Relaxed crystal structures

BaC4O4 (I41/a), relaxed in r2SCAN:
{"group": "I4_1/a", "origin": 1, "cell": {"a": 6.63, "c": 11.03}, "sites": [["Ba", "4b", 0, 0, 0.5], ["C", "16f", 0.1414, 0.0649, 0.0079], ["O", "16f", 0.3093, 0.1413, 0.0326]]}

RaC4O4 (I41/a), relaxed in r2SCAN:
{"group": "I4_1/a", "origin": 1, "cell": {"a": 6.758, "c": 11.18}, "sites": [["Ra", "4b", 0, 0, 0.5], ["C", "16f", 0.1395, 0.0624, 0.007], ["O", "16f", 0.3058, 0.1361, 0.029]]}

BaC4O4 (P4/mcc), relaxed in r2SCAN:
{"group": "P4/mcc", "cell": {"a": 6.067, "c": 7.312}, "sites": [["Ba", "2a", 0, 0, 0.25], ["C", "8m", 0.4036, 0.3581, 0], ["O", "8m", 0.2893, 0.1866, 0]]}

BaC4O4 (C2/m), relaxed in r2SCAN:
{"group": "C2/m", "cell": {"a": 6.357, "b": 6.937, "c": 5.993, "beta": 98.6}, "sites": [["Ba", "2a", 0, 0, 0], ["C", "8j", 0.0705, 0.3946, 0.6084], ["O", "8j", 0.1608, 0.2745, 0.7472]]}

SrC4O4 (C2/m), relaxed in r2SCAN:
{"group": "C2/m", "cell": {"a": 8.087, "b": 7.507, "c": 4.232, "beta": 92.9}, "sites": [["Sr", "2a", 0, 0, 0], ["C", "4i", 0.4085, 0, 0.3187], ["C", "4h", 0, 0.3629, 0.5], ["O", "4i", 0.2996, 0, 0.0998], ["O", "4h", 0, 0.195, 0.5]]}

CaC4O4 (C2/c), relaxed in r2SCAN:
{"group": "C2/c", "cell": {"a": 13.258, "b": 6.269, "c": 6.196, "beta": 119.49}, "sites": [["Ca", "4e", 0, 0.801, 0.25], ["C", "8f", 0.1847, 0.1708, 0.3527], ["C", "8f", 0.2026, 0.3915, 0.4399], ["O", "8f", 0.1026, 0.0768, 0.172], ["O", "8f", 0.1444, 0.5578, 0.3656]]}

SrC4O4 (C2/c), relaxed in r2SCAN:
{"group": "C2/c", "cell": {"a": 13.285, "b": 6.692, "c": 6.409, "beta": 119.83}, "sites": [["Sr", "4e", 0, 0.7907, 0.25], ["C", "8f", 0.1863, 0.172, 0.3568], ["C", "8f", 0.2041, 0.3824, 0.4291], ["O", "8f", 0.1068, 0.0792, 0.1813], ["O", "8f", 0.1478, 0.5386, 0.3419]]}
